Relaxed surfaces of Fe6SeO12 (R-3)

Miller indices refer to the conventional cell with roughly a = 8.8 Å, c = 8.4 Å. A slab's termination, or an adsorbate's site, needn't be the most stable one. Unless it was free, the lattice is the bulk crystal's, which may come from another functional.

A (0001) slab (48 Fe, 96 O and 8 Se atoms), relaxed in r2SCAN:
152
Lattice="8.7847 0 0 -0.0251 15.3111 0 0 0 24.5687" pbc="T T F"
O 1.49 5.282 7.126
O 5.87 12.937 7.126
O 8.181 3.631 7.249
O 7.764 6.287 7.241
O 3.776 11.287 7.249
O 3.359 13.942 7.241
O 5.401 1.112 7.517
O 2.644 2.402 7.53
O 0.996 8.767 7.517
O 7.024 10.058 7.53
O 5.174 4.237 7.557
O 0.769 11.892 7.557
Fe 3.611 0.75 7.947
Fe 6.375 2.788 7.909
Fe 3.111 4.179 7.942
Fe 7.991 8.406 7.947
Fe 1.97 10.444 7.909
Fe 7.491 11.835 7.942
Se 0.022 5.085 8.058
Se 4.401 12.74 8.058
Fe 0.822 1.991 8.342
Fe 5.88 5.888 8.27
Fe 2.259 7.417 8.35
Fe 5.201 9.647 8.342
Fe 1.475 13.543 8.27
Fe 6.639 15.072 8.35
O 7.81 1.391 8.399
O 3.405 9.046 8.399
O 1.735 0.153 8.455
O 3.576 6.027 8.501
O 6.115 7.809 8.455
O 7.956 13.683 8.501
O 1 3.886 9.127
O 0.623 6.518 9.134
O 5.38 11.542 9.127
O 5.003 14.174 9.134
O 7.348 4.924 9.225
O 2.943 12.58 9.225
O 3.733 1.206 9.912
O 5.956 2.611 9.863
O 3.609 3.829 9.903
O 8.112 8.861 9.912
O 1.551 10.267 9.863
O 7.989 11.484 9.903
O 5.459 6.155 10.35
O 1.054 13.811 10.35
O 0.827 1.69 10.38
O 2.623 7.568 10.382
O 5.207 9.345 10.38
O 7.003 15.223 10.382
Fe 2.031 0.205 10.621
Fe 3.616 5.835 10.572
Fe 6.411 7.86 10.621
Fe 7.996 13.491 10.572
Fe 7.592 1.67 10.72
Fe 3.187 9.326 10.72
Se 4.447 2.579 10.905
Se 0.042 10.235 10.905
Fe 1.319 3.472 11.09
Fe 6.806 4.884 11.141
Fe 0.83 6.987 11.092
Fe 5.698 11.128 11.09
Fe 2.401 12.54 11.141
Fe 5.21 14.643 11.092
O 8.039 3.43 11.414
O 1.863 5.266 11.359
O 7.773 6.641 11.399
O 3.634 11.086 11.414
O 6.243 12.921 11.359
O 3.368 14.297 11.399
O 5.312 1.321 11.86
O 2.97 2.495 11.915
O 5.137 3.912 11.887
O 0.907 8.976 11.86
O 7.35 10.15 11.915
O 0.732 11.567 11.887
O 1.554 0.111 12.654
O 7.998 1.285 12.708
O 3.767 6.349 12.681
O 5.934 7.766 12.654
O 3.593 8.94 12.708
O 8.147 14.005 12.681
O 1.131 3.62 13.169
O 7.041 4.995 13.209
O 0.865 6.831 13.154
O 5.511 11.275 13.169
O 2.636 12.651 13.209
O 5.245 14.486 13.154
Fe 2.099 5.377 13.428
Fe 6.478 13.032 13.428
Fe 8.074 3.274 13.477
Fe 7.586 6.789 13.479
Fe 3.669 10.929 13.477
Fe 3.181 14.445 13.479
Se 0.077 0.026 13.664
Se 4.457 7.682 13.664
Fe 5.717 0.935 13.849
Fe 1.312 8.591 13.849
Fe 2.493 2.401 13.947
Fe 6.873 10.056 13.947
Fe 5.288 4.426 13.997
Fe 0.883 12.082 13.997
O 3.697 0.916 14.189
O 6.281 2.693 14.187
O 3.446 4.106 14.219
O 8.077 8.571 14.189
O 1.876 10.349 14.187
O 7.825 11.762 14.219
O 0.792 1.4 14.657
O 5.295 6.432 14.666
O 2.949 7.65 14.706
O 5.172 9.055 14.657
O 0.891 14.088 14.666
O 7.329 15.306 14.706
O 1.557 5.337 15.343
O 5.936 12.993 15.343
O 8.281 3.743 15.435
O 7.904 6.375 15.442
O 3.877 11.398 15.435
O 3.499 14.03 15.442
O 2.789 2.452 16.114
O 5.328 4.234 16.068
O 7.169 10.108 16.114
O 0.923 11.89 16.068
Fe 3.703 0.614 16.227
O 5.499 1.215 16.17
Fe 6.645 2.844 16.219
Fe 8.083 8.27 16.227
O 1.094 8.87 16.17
Fe 2.24 10.5 16.219
Fe 3.024 4.373 16.299
Fe 7.404 12.029 16.299
Se 0.098 5.176 16.511
Se 4.478 12.832 16.511
Fe 0.913 1.855 16.622
Fe 5.793 6.082 16.627
Fe 5.293 9.511 16.622
Fe 1.388 13.737 16.627
Fe 2.529 7.473 16.659
Fe 6.909 15.128 16.659
O 1.881 0.203 17.039
O 3.73 6.024 17.012
O 6.261 7.859 17.039
O 8.11 13.68 17.012
O 7.908 1.494 17.052
O 3.503 9.149 17.052
O 1.14 3.974 17.328
O 0.723 6.63 17.32
O 5.52 11.63 17.328
O 5.103 14.286 17.32
O 7.414 4.979 17.443
O 3.009 12.635 17.443

A (21-31) slab (48 Fe, 96 O and 8 Se atoms), relaxed in r2SCAN:
152
Lattice="11.6342 0 0 2.6041 11.8008 0 0 0 24.3378" pbc="T T F"
O 5.818 6.917 6.968
O 11.635 6.917 6.968
O 2.803 8.26 7.239
O 8.621 8.26 7.239
O 5.39 10.119 7.283
O 11.208 10.119 7.283
O 5.814 0.363 7.419
O 11.631 0.363 7.419
O 2.403 1.099 7.512
O 8.22 1.1 7.512
O 2.799 5.375 7.537
O 8.616 5.375 7.537
O 1.397 3.329 7.728
O 7.214 3.329 7.728
Fe 4.031 6.875 7.848
Fe 9.848 6.875 7.848
Fe 6.604 8.536 7.813
Fe 12.421 8.536 7.813
Fe 6.427 11.646 7.897
Fe 12.244 11.646 7.897
Fe 6.788 5.566 7.981
Fe 12.605 5.566 7.981
Se 0.871 1.712 8.061
Se 6.689 1.712 8.061
Fe 3.676 9.737 8.138
Fe 9.493 9.737 8.138
Fe 3.649 3.823 8.25
Fe 9.466 3.823 8.25
O 4.926 2.398 8.478
O 10.743 2.398 8.478
O 7.505 10.031 8.655
O 13.322 10.031 8.655
O 5.061 5.168 8.773
O 10.878 5.168 8.773
O 4.768 8.302 9.018
O 10.585 8.302 9.018
O 7.193 7.084 9.178
O 13.01 7.084 9.178
O 1.094 1.5 9.748
O 6.911 1.5 9.748
O 3.759 0.203 9.751
O 9.576 0.203 9.751
O 3.361 3.574 10.076
O 9.178 3.574 10.076
O 3.712 10.428 10.065
O 9.529 10.428 10.065
Fe 4.53 1.862 10.505
Fe 10.347 1.862 10.505
O 3.474 6.474 10.465
O 9.291 6.474 10.466
O 1.207 5.099 10.635
O 7.024 5.099 10.635
Fe 7.562 10.407 10.566
Fe 13.379 10.407 10.566
Fe 4.94 5.14 10.714
Fe 10.757 5.14 10.714
Se 1.792 6.806 10.892
Se 7.609 6.806 10.892
Fe 4.402 8.562 10.879
Fe 10.219 8.562 10.879
Fe 4.772 11.706 10.948
Fe 10.589 11.706 10.948
Fe 1.776 3.202 11.044
Fe 7.593 3.202 11.044
O 2.31 8.514 11.057
O 8.127 8.514 11.057
O 5.634 3.147 11.369
O 11.451 3.147 11.369
O 5.864 7.142 11.361
O 11.681 7.142 11.361
O 5.857 10.082 11.477
O 11.674 10.082 11.477
O 5.48 0.274 11.683
O 11.297 0.274 11.683
O 2.884 1.653 11.71
O 8.701 1.653 11.71
O 4.673 5.144 12.628
O 10.49 5.144 12.628
O 2.078 6.522 12.655
O 7.895 6.522 12.655
O 4.305 8.515 12.86
O 10.122 8.515 12.86
O 1.924 3.65 12.969
O 7.741 3.65 12.969
O 4.297 11.455 12.977
O 10.115 11.455 12.977
Fe 5.782 3.594 13.294
Fe 11.599 3.594 13.294
O 7.852 10.084 13.281
O 13.669 10.084 13.281
Fe 5.389 6.891 13.39
Fe 11.207 6.891 13.39
Se 8.37 11.791 13.446
Se 14.187 11.791 13.446
Fe 5.76 10.035 13.459
Fe 11.577 10.035 13.459
Fe 2.618 1.656 13.624
Fe 8.435 1.656 13.624
O 0.534 1.697 13.703
O 6.351 1.697 13.703
Fe 3.028 4.934 13.833
Fe 8.845 4.934 13.833
Fe 2.599 8.19 13.772
Fe 8.417 8.19 13.772
O 4.083 0.322 13.872
O 9.9 0.322 13.872
O 4.197 3.222 14.262
O 10.014 3.222 14.262
O 6.45 8.17 14.273
O 12.267 8.17 14.273
O 6.463 5.296 14.59
O 12.28 5.296 14.59
O 3.799 6.593 14.587
O 9.616 6.593 14.587
O 2.969 11.513 15.16
O 8.786 11.513 15.16
O 5.393 10.295 15.32
O 11.211 10.295 15.32
O 2.497 1.628 15.565
O 8.314 1.628 15.565
O 2.657 8.566 15.683
O 8.474 8.566 15.683
O 2.632 4.399 15.859
O 8.449 4.398 15.859
Fe 3.908 2.974 16.088
Fe 9.725 2.974 16.088
Fe 6.486 8.86 16.2
Fe 12.303 8.86 16.2
Se 6.686 5.084 16.277
Se 12.503 5.084 16.277
Fe 0.77 1.231 16.357
Fe 6.587 1.231 16.357
Fe 3.735 6.952 16.44
Fe 9.552 6.952 16.44
Fe 3.557 10.061 16.525
Fe 9.374 10.061 16.525
Fe 6.131 11.723 16.49
Fe 11.948 11.723 16.49
O 6.16 3.468 16.609
O 11.977 3.468 16.609
O 4.759 1.422 16.8
O 10.576 1.422 16.8
O 5.154 5.697 16.826
O 10.971 5.697 16.826
O 1.744 6.434 16.919
O 7.561 6.434 16.919
O 4.771 8.478 17.055
O 10.588 8.478 17.055
O 7.358 10.337 17.099
O 13.175 10.337 17.099
O 4.343 11.68 17.37
O 10.16 11.68 17.37

A (01-12) slab (24 Fe, 48 O and 4 Se atoms), relaxed in r2SCAN:
76
Lattice="5.8283 0 0 -0.0285 8.7846 0 0 0 29.4849" pbc="T T F"
O 1.606 3.204 7.133
Fe 1.46 4.835 7.887
O 5.299 5.148 7.859
Fe 0.922 2.193 8.432
O 1.488 6.686 8.389
O 4.677 2.709 8.484
O 0.136 0.6 9.071
O 3.086 4.804 9.111
Fe 5.728 7.382 9.055
O 3.862 8 9.127
Se 4.783 4.315 9.296
Fe 4.059 1.09 9.572
O 0.727 3.864 9.594
O 2.312 1.757 9.9
Fe 2.737 6.721 9.98
O 5.07 5.856 10.249
O 1.089 7.689 10.73
O 4.262 3.491 10.814
Fe 2.237 3.57 11.014
Fe 0.998 0.754 11.102
O 4.727 0.809 11.405
O 2.003 5.414 11.412
O 3.622 7.271 11.927
O 0.817 2.534 12.021
Fe 0.35 6.358 11.984
O 2.407 0.643 12.62
Fe 4.928 3.087 12.678
O 3.027 3.55 12.94
Se 4.03 8.706 12.885
O 5.038 5.156 12.966
O 5.706 8.053 13.112
Fe 3.167 5.65 13.157
O 4.452 1.411 13.821
Fe 1.894 2.292 13.815
O 1.446 6.109 13.779
O 3.392 7.82 14.317
O 0.219 3.273 14.423
Fe 1.277 7.882 14.65
Fe 0.06 5.123 14.835
O 1.147 0.947 15.062
O 3.774 5.185 15.167
Fe 5.301 1.928 15.67
O 2.742 2.809 15.664
O 5.719 6.896 15.706
Fe 3.999 7.355 16.328
O 1.459 4.952 16.372
O 4.168 0.671 16.544
O 2.128 7.849 16.519
Se 3.136 4.299 16.6
Fe 2.267 1.134 16.807
O 4.788 3.577 16.864
O 0.549 1.686 17.464
Fe 0.988 6.647 17.501
O 3.544 5.734 17.558
O 2.468 3.411 18.08
O 5.163 7.591 18.073
Fe 0.368 3.467 18.382
Fe 4.958 0.651 18.471
O 2.932 0.729 18.671
O 0.249 5.316 18.755
O 2.096 7.15 19.236
Fe 4.429 6.284 19.504
O 4.882 2.463 19.585
O 0.639 0.357 19.891
Fe 3.135 3.131 19.913
Se 2.383 8.69 20.189
O 1.23 3.621 20.414
O 3.304 5.005 20.358
Fe 1.438 5.623 20.43
O 4.079 8.201 20.374
O 2.517 1.511 21.001
Fe 0.444 2.028 21.053
O 5.677 6.319 21.096
O 1.867 7.857 21.626
Fe 5.705 8.17 21.598
O 5.588 1.017 22.352
